Relaxed structures: Pm-3m KMgF3(100) on Fm-3m Li2O(111)

3 cells of KMgF3(100) on 5 of Li2O(111), with [011] along [1-21]; the film is strained by +0.1% and −3.7% in the plane and +1.3% along its normal. The learned potential PET-MAD placed the film on the substrate, for up to three pairs of terminations. DFT then relaxed up to 6 Å on each side of the interface, with the rest of the substrate held and the rest of the film rigid, and the same atoms of each slab alone.

The interface (45 F, 15 K, 70 Li, 15 Mg and 35 O atoms), relaxed in r2SCAN+rVV10:
180
Lattice="0 5.5906 0 -8.0693 -2.7953 0 0 0 50.4" pbc="T T F"
Li -8.067 -0.934 6.751
Li -4.84 -0.934 6.751
Li -6.454 1.861 6.751
Li -3.226 1.861 6.751
Li -1.612 4.657 6.751
O -6.453 -0.001 7.378
O -3.225 -0.001 7.378
O -8.067 2.794 7.378
O -4.839 2.794 7.378
O -1.611 2.794 7.378
Li -6.451 -1.863 8.037
Li -8.065 0.932 8.037
Li -4.837 0.932 8.037
Li -1.61 0.932 8.037
Li -3.223 3.727 8.037
Li -6.455 -0.002 9.349
Li -3.227 -0.002 9.349
Li -4.841 2.793 9.349
Li -1.614 2.793 9.349
Li 0 5.588 9.349
O -6.451 -1.864 10.006
O -8.065 0.931 10.006
O -4.837 0.931 10.006
O -1.609 0.931 10.006
O -3.223 3.727 10.006
Li -8.068 -0.934 10.652
Li -4.841 -0.934 10.652
Li -6.454 1.862 10.652
Li -3.227 1.862 10.652
Li -1.613 4.657 10.652
Li -6.455 -1.863 11.958
Li -4.842 0.932 11.958
Li -1.614 0.932 11.958
Li -3.228 3.727 11.958
Li 0 3.727 11.958
O -4.842 -0.932 12.617
O -6.455 1.863 12.617
O -3.228 1.864 12.617
O 0 1.864 12.617
O -1.614 4.659 12.617
Li -6.455 0 13.275
Li -3.228 0 13.275
Li 0 0 13.275
Li -4.842 2.795 13.275
Li -1.614 2.795 13.275
Li -4.842 -0.932 14.593
Li -6.455 1.863 14.593
Li -3.228 1.864 14.593
Li 0 1.864 14.593
Li -1.614 4.659 14.593
O -6.455 0 15.252
O -3.228 0 15.252
O 0 0 15.252
O -4.842 2.795 15.252
O -1.614 2.795 15.252
Li -6.455 -1.863 15.911
Li -4.842 0.932 15.911
Li -1.614 0.932 15.911
Li -3.228 3.727 15.911
Li 0 3.727 15.911
Li -6.455 0 17.229
Li -3.228 0 17.229
Li 0 0 17.229
Li -4.842 2.795 17.229
Li -1.614 2.795 17.229
O -6.455 -1.863 17.887
O -4.842 0.932 17.887
O -1.614 0.932 17.887
O -3.228 3.727 17.887
O 0 3.727 17.887
Li -4.842 -0.932 18.546
Li -6.455 1.863 18.546
Li -3.228 1.864 18.546
Li 0 1.864 18.546
Li -1.614 4.659 18.546
Li -6.448 -1.858 19.861
Li -8.067 0.926 19.858
Li -4.843 0.933 19.86
Li -1.616 0.931 19.853
Li -3.24 3.728 19.861
O -8.062 -0.915 20.454
O -3.263 1.843 20.549
O -6.426 1.863 20.516
O -1.643 4.673 20.482
O -4.824 -0.95 20.579
Li -8.05 -2.787 21.127
Li -1.66 2.798 21.14
Li -6.424 0.008 21.182
Li -3.238 0 21.172
Li -4.845 2.778 21.19
Li -8.062 -0.849 22.361
Li -1.643 4.697 22.428
Li -6.441 1.845 22.549
Li -4.832 -0.983 22.619
Li -3.259 1.804 22.615
O 0 0.065 22.979
O -1.613 2.828 23.007
O -6.518 -0.01 23.14
O -3.11 -0.04 23.383
O -4.892 2.745 23.434
Li -1.409 1.093 23.693
Li -0.146 3.955 23.7
Li -6.625 -1.824 23.769
Li -3.108 3.61 23.903
Li -4.931 0.728 24.068
F -1 4.108 25.53
Mg -2.485 -0.115 25.575
F -1.124 1.306 25.575
Mg -5.099 2.693 25.597
F -6.486 -1.551 25.658
F -6.439 1.256 25.698
F -3.674 3.977 25.724
Mg -7.779 -0.14 25.759
F -3.873 1.208 25.758
F -2.39 -0.138 27.626
K -7.81 2.649 27.632
F -7.832 -0.151 27.684
K -5.102 -0.134 27.683
K -2.449 2.648 27.652
F -5.138 2.705 27.655
Mg -2.425 -0.135 29.648
F -3.776 1.263 29.645
F -6.47 -1.529 29.674
Mg -7.814 -0.136 29.682
F -6.467 1.263 29.655
F -1.087 1.263 29.667
Mg -5.124 2.666 29.652
F -3.772 4.062 29.659
F -1.085 4.057 29.662
F -7.811 -0.133 31.667
K -5.122 -0.133 31.667
F -2.432 -0.133 31.667
K -7.811 2.662 31.667
F -5.122 2.662 31.667
K -2.432 2.662 31.667
F -6.466 -1.531 33.668
Mg -7.811 -0.133 33.668
Mg -2.432 -0.133 33.668
F -6.466 1.264 33.668
F -3.777 1.264 33.668
F -1.087 1.264 33.668
Mg -5.122 2.662 33.668
F -3.777 4.06 33.668
F -1.087 4.06 33.668
F -7.811 -0.133 35.67
K -5.122 -0.133 35.67
F -2.432 -0.133 35.67
K -7.811 2.662 35.67
F -5.122 2.662 35.67
K -2.432 2.662 35.67
F -6.466 -1.531 37.671
Mg -7.811 -0.133 37.671
Mg -2.432 -0.133 37.671
F -6.466 1.264 37.671
F -3.777 1.264 37.671
F -1.087 1.264 37.671
Mg -5.122 2.662 37.671
F -3.777 4.06 37.671
F -1.087 4.06 37.671
F -7.813 -0.132 39.676
K -5.125 -0.137 39.671
F -2.433 -0.132 39.676
K -7.815 2.658 39.671
F -5.123 2.663 39.676
K -2.436 2.658 39.671
F -6.469 -1.529 41.678
Mg -7.814 -0.132 41.688
Mg -2.434 -0.132 41.688
F -6.468 1.265 41.676
F -3.779 1.267 41.678
F -1.088 1.265 41.676
Mg -5.124 2.664 41.688
F -3.778 4.06 41.676
F -1.09 4.062 41.678
K -5.12 -0.131 43.641
K -7.81 2.664 43.641
K -2.431 2.664 43.641
F -7.812 -0.131 43.69
F -2.433 -0.131 43.69
F -5.122 2.665 43.69

The strained slab of Pm-3m KMgF3(100) alone (45 F, 15 K and 15 Mg atoms), relaxed in r2SCAN+rVV10:
75
Lattice="0 5.5906 0 -8.0693 -2.7953 0 0 0 32" pbc="T T F"
F -3.79 1.261 6.948
F -6.479 -1.533 6.952
F -6.479 1.265 6.952
F -1.101 1.267 6.951
F -3.789 4.059 6.952
F -1.099 4.06 6.954
Mg -7.821 -0.133 7.072
Mg -2.444 -0.133 7.071
Mg -5.132 2.661 7.071
F -7.822 -0.135 9.027
K -5.132 -0.133 8.973
F -2.445 -0.134 9.026
K -7.826 2.66 8.967
F -5.132 2.66 9.027
K -2.442 2.662 8.971
F -6.478 -1.536 11.019
Mg -7.82 -0.136 11.03
Mg -2.441 -0.136 11.03
F -6.475 1.26 11.021
F -3.787 1.261 11.02
F -1.097 1.262 11.02
Mg -5.131 2.659 11.03
F -3.786 4.057 11.021
F -1.098 4.056 11.019
F -7.821 -0.136 13.029
K -5.131 -0.136 13.029
F -2.442 -0.136 13.029
K -7.821 2.659 13.029
F -5.131 2.659 13.029
K -2.442 2.659 13.029
F -6.476 -1.534 15.03
Mg -7.821 -0.136 15.03
Mg -2.442 -0.136 15.03
F -6.476 1.261 15.03
F -3.787 1.261 15.03
F -1.097 1.261 15.03
Mg -5.131 2.659 15.03
F -3.787 4.057 15.03
F -1.097 4.057 15.03
F -7.821 -0.136 17.031
K -5.131 -0.136 17.031
F -2.442 -0.136 17.031
K -7.821 2.659 17.031
F -5.131 2.659 17.031
K -2.442 2.659 17.031
F -6.476 -1.534 19.033
Mg -7.821 -0.136 19.033
Mg -2.442 -0.136 19.033
F -6.476 1.261 19.033
F -3.787 1.261 19.033
F -1.097 1.261 19.033
Mg -5.131 2.659 19.033
F -3.787 4.057 19.033
F -1.097 4.057 19.033
F -7.822 -0.135 21.038
K -5.135 -0.14 21.033
F -2.443 -0.135 21.038
K -7.825 2.655 21.033
F -5.133 2.66 21.038
K -2.445 2.655 21.033
F -6.479 -1.532 23.039
Mg -7.823 -0.135 23.049
Mg -2.444 -0.135 23.049
F -6.478 1.262 23.038
F -3.789 1.264 23.039
F -1.098 1.262 23.038
Mg -5.133 2.661 23.049
F -3.788 4.057 23.038
F -1.099 4.059 23.039
K -5.13 -0.134 25.003
K -7.82 2.661 25.003
K -2.441 2.661 25.003
F -7.822 -0.134 25.052
F -2.442 -0.134 25.052
F -5.132 2.662 25.052

The interface (45 F, 15 K, 70 Li, 15 Mg and 35 O atoms), relaxed in r2SCAN+rVV10:
180
Lattice="0 5.5906 0 -8.0693 -2.7953 0 0 0 50.4" pbc="T T F"
Li -8.067 -0.934 6.6
Li -4.84 -0.934 6.6
Li -6.454 1.861 6.6
Li -3.226 1.861 6.6
Li -1.612 4.657 6.6
O -6.453 -0.001 7.227
O -3.225 -0.001 7.227
O -8.067 2.794 7.227
O -4.839 2.794 7.227
O -1.611 2.794 7.227
Li -6.451 -1.863 7.886
Li -8.065 0.932 7.886
Li -4.837 0.932 7.886
Li -1.61 0.932 7.886
Li -3.223 3.727 7.886
Li -6.455 -0.002 9.198
Li -3.227 -0.002 9.198
Li -4.841 2.793 9.198
Li -1.614 2.793 9.198
Li 0 5.588 9.198
O -6.451 -1.864 9.855
O -8.065 0.931 9.855
O -4.837 0.931 9.855
O -1.609 0.931 9.855
O -3.223 3.727 9.855
Li -8.068 -0.934 10.502
Li -4.841 -0.934 10.502
Li -6.454 1.862 10.502
Li -3.227 1.862 10.502
Li -1.613 4.657 10.502
Li -6.455 -1.863 11.807
Li -4.842 0.932 11.807
Li -1.614 0.932 11.807
Li -3.228 3.727 11.807
Li 0 3.727 11.807
O -4.842 -0.932 12.466
O -6.455 1.863 12.466
O -3.228 1.864 12.466
O 0 1.864 12.466
O -1.614 4.659 12.466
Li -6.455 0 13.125
Li -3.228 0 13.125
Li 0 0 13.125
Li -4.842 2.795 13.125
Li -1.614 2.795 13.125
Li -4.842 -0.932 14.442
Li -6.455 1.863 14.442
Li -3.228 1.864 14.442
Li 0 1.864 14.442
Li -1.614 4.659 14.442
O -6.455 0 15.101
O -3.228 0 15.101
O 0 0 15.101
O -4.842 2.795 15.101
O -1.614 2.795 15.101
Li -6.455 -1.863 15.76
Li -4.842 0.932 15.76
Li -1.614 0.932 15.76
Li -3.228 3.727 15.76
Li 0 3.727 15.76
Li -6.455 0 17.078
Li -3.228 0 17.078
Li 0 0 17.078
Li -4.842 2.795 17.078
Li -1.614 2.795 17.078
O -6.455 -1.863 17.737
O -4.842 0.932 17.737
O -1.614 0.932 17.737
O -3.228 3.727 17.737
O 0 3.727 17.737
Li -4.842 -0.932 18.395
Li -6.455 1.863 18.395
Li -3.228 1.864 18.395
Li 0 1.864 18.395
Li -1.614 4.659 18.395
Li -6.464 -1.849 19.713
Li -4.855 0.91 19.707
Li -1.604 0.947 19.713
Li -8.069 0.953 19.71
Li -3.212 3.706 19.707
O -4.852 -0.939 20.341
O -3.214 1.856 20.342
O -8.068 -0.922 20.391
O -6.476 1.87 20.379
O -1.591 4.666 20.38
Li -3.208 -0.039 20.985
Li -4.856 2.755 20.982
Li -6.517 0.027 21.061
Li 0 0.05 21.052
Li -1.55 2.823 21.063
Li -4.906 -0.968 22.235
Li -3.156 1.83 22.24
Li -6.53 1.925 22.407
Li -1.535 4.718 22.414
Li -8.067 -0.948 22.544
O -3.254 -0.034 22.907
O -4.81 2.76 22.902
O -6.415 0.015 23.061
O -1.648 2.813 23.067
O -8.065 -2.761 23.168
Li -4.791 0.924 23.316
Li -3.278 3.72 23.327
Li -6.161 -1.821 23.845
Li -8.058 0.972 23.894
Li -1.896 0.974 23.851
F -5.447 -1.803 25.762
F -8.043 0.954 25.819
K -5.378 0.968 25.84
F -2.571 0.99 25.765
K -2.633 3.764 25.843
K -8.045 -1.831 25.893
Mg -5.356 -1.817 27.773
F -6.693 -0.417 27.832
F -4.006 -0.42 27.754
F -1.319 -0.426 27.818
Mg -8.041 0.973 27.81
Mg -2.658 0.978 27.775
F -6.694 2.369 27.816
F -4.007 2.376 27.753
F -1.321 2.378 27.832
K -8.041 -1.818 29.815
F -5.336 -1.82 29.792
F -8.041 0.982 29.811
K -5.348 0.978 29.806
F -2.676 0.976 29.793
K -2.664 3.773 29.806
Mg -5.351 -1.818 31.808
F -6.696 -0.42 31.808
F -4.006 -0.42 31.808
F -1.316 -0.42 31.808
Mg -8.041 0.978 31.808
Mg -2.661 0.978 31.808
F -6.696 2.375 31.808
F -4.006 2.375 31.808
F -1.316 2.375 31.808
K -8.041 -1.818 33.809
F -5.351 -1.818 33.809
F -8.041 0.978 33.809
K -5.351 0.978 33.809
F -2.661 0.978 33.809
K -2.661 3.773 33.809
Mg -5.351 -1.818 35.81
F -6.696 -0.42 35.81
F -4.006 -0.42 35.81
F -1.316 -0.42 35.81
Mg -8.041 0.978 35.81
Mg -2.661 0.978 35.81
F -6.696 2.375 35.81
F -4.006 2.375 35.81
F -1.316 2.375 35.81
K -8.041 -1.818 37.811
F -5.351 -1.818 37.811
F -8.041 0.978 37.811
K -5.351 0.978 37.811
F -2.661 0.978 37.811
K -2.661 3.773 37.811
Mg -5.35 -1.817 39.81
F -6.698 -0.421 39.82
F -4.008 -0.419 39.819
F -1.318 -0.421 39.82
Mg -8.04 0.979 39.81
Mg -2.66 0.979 39.81
F -6.697 2.377 39.819
F -4.008 2.374 39.82
F -1.318 2.377 39.819
F -5.352 -1.817 41.813
F -8.041 0.979 41.813
F -2.662 0.979 41.813
K -8.041 -1.816 41.868
K -5.351 0.98 41.868
K -2.662 3.775 41.868
Mg -5.352 -1.817 43.767
Mg -8.041 0.979 43.767
Mg -2.662 0.979 43.767
F -6.698 -0.42 43.887
F -4.01 -0.417 43.883
F -1.318 -0.42 43.887
F -6.7 2.378 43.883
F -4.008 2.375 43.887
F -1.321 2.378 43.883

The strained slab of Pm-3m KMgF3(100) alone (45 F, 15 K and 15 Mg atoms), relaxed in r2SCAN+rVV10:
75
Lattice="0 5.5906 0 -8.0693 -2.7953 0 0 0 32" pbc="T T F"
K -8.027 -1.805 7.005
F -5.338 -1.805 6.95
F -8.028 0.99 6.95
K -5.337 0.991 7.005
F -2.648 0.99 6.95
K -2.647 3.786 7.005
Mg -5.338 -1.806 8.944
Mg -8.027 0.99 8.944
Mg -2.648 0.99 8.944
F -6.683 -0.408 8.963
F -3.993 -0.408 8.964
F -1.303 -0.408 8.963
F -6.683 2.387 8.964
F -3.993 2.387 8.963
F -1.303 2.387 8.964
K -8.027 -1.806 10.969
F -5.337 -1.806 10.962
F -8.027 0.99 10.962
K -5.337 0.99 10.969
F -2.647 0.99 10.962
K -2.647 3.785 10.969
Mg -5.337 -1.806 12.97
F -6.682 -0.408 12.97
F -3.992 -0.408 12.97
F -1.302 -0.408 12.97
Mg -8.027 0.989 12.97
Mg -2.647 0.989 12.97
F -6.682 2.387 12.97
F -3.992 2.387 12.97
F -1.302 2.387 12.97
K -8.027 -1.806 14.971
F -5.337 -1.806 14.971
F -8.027 0.989 14.971
K -5.337 0.989 14.971
F -2.647 0.989 14.971
K -2.647 3.784 14.971
Mg -5.337 -1.806 16.972
F -6.682 -0.408 16.972
F -3.992 -0.408 16.972
F -1.302 -0.408 16.972
Mg -8.027 0.989 16.972
Mg -2.647 0.989 16.972
F -6.682 2.387 16.972
F -3.992 2.387 16.972
F -1.302 2.387 16.972
K -8.027 -1.806 18.974
F -5.337 -1.806 18.974
F -8.027 0.989 18.974
K -5.337 0.989 18.974
F -2.647 0.989 18.974
K -2.647 3.784 18.974
Mg -5.336 -1.805 20.973
F -6.684 -0.41 20.982
F -3.994 -0.407 20.982
F -1.304 -0.41 20.982
Mg -8.026 0.99 20.973
Mg -2.646 0.99 20.973
F -6.683 2.388 20.982
F -3.994 2.386 20.982
F -1.304 2.388 20.982
K -8.027 -1.804 23.03
F -5.338 -1.805 22.975
F -8.027 0.99 22.975
K -5.337 0.991 23.03
F -2.648 0.99 22.975
K -2.647 3.786 23.03
Mg -5.338 -1.805 24.929
Mg -8.027 0.99 24.929
Mg -2.648 0.99 24.929
F -6.684 -0.409 25.05
F -3.996 -0.406 25.046
F -1.304 -0.409 25.05
F -6.686 2.389 25.046
F -3.994 2.386 25.05
F -1.306 2.389 25.046
